K3RbSeS4 (R3m)

This crystal was derived from Rb4SeS4 (P-43m; itself a randomly generated crystal) by replacing 75% of the Rb by K in an ordered pattern.

PBE: plane-wave DFT (VASP), gave the structure
HSE06@PBE: hybrid DFT (GPAW), at the PBE geometry
MACE-MPA-0: machine-learned potential, relaxed for itself

Computing times, on virtual CPUs of a shared server
Method | k-points | One run
PBE (VASP) | 4×4×4 | not given
HSE06@PBE (GPAW) | 2×2×2 | 48 s on 2 CPUs
MACE-MPA-0 | n/a | under 1 s on 1 CPU
One run is the wall time to compute the 9-atom cell from scratch, at fixed geometry with those k-points, plus any analysis of its bands, orbitals and charges, which differs between methods.

The HSE06@PBE k-mesh misses a band edge, which was reached by a step of 0.08 eV along the PBE bands. The formation energy's elemental references include the S8 molecule. In PBE, the conduction edge lies off the points of symmetry and was only roughly located, which at times puts the electron mass 10% or more off.

Band gap (eV): PBE gives 1.34, HSE06@PBE gives 1.78
Formation energy (eV/atom): PBE gives −0.677, MACE-MPA-0 gives −0.673
Volume per atom (Å³): PBE gives 32.50, MACE-MPA-0 gives 32.99
Bulk modulus (GPa): MACE-MPA-0 gives 15
Harmonic-mean electron mass (m_e): PBE gives 1.977

In PBE the gap is nearly direct; the valence edge is mainly S p; the conduction edge is mainly Se p and S p.

At 0 K, MACE-MPA-0 finds no imaginary vibration in a supercell of 72 atoms.

The crystal is trigonal (R3m). Its primitive cell in extended XYZ format, in Å:
9
Lattice="4.7238 0.0418 4.6646 4.7238 -0.0418 -4.6646 0 6.6386 0.0591" pbc="T T T"
S 4.724 4.843 -2.125
S 6.642 1.936 0.068
S 4.724 4.648 1.986
S 2.806 1.936 0.068
Se 4.724 3.331 0.013
K 4.724 1.461 -2.577
K 7.341 5.163 0.04
K 2.106 5.163 0.04
Rb 4.724 1.394 2.753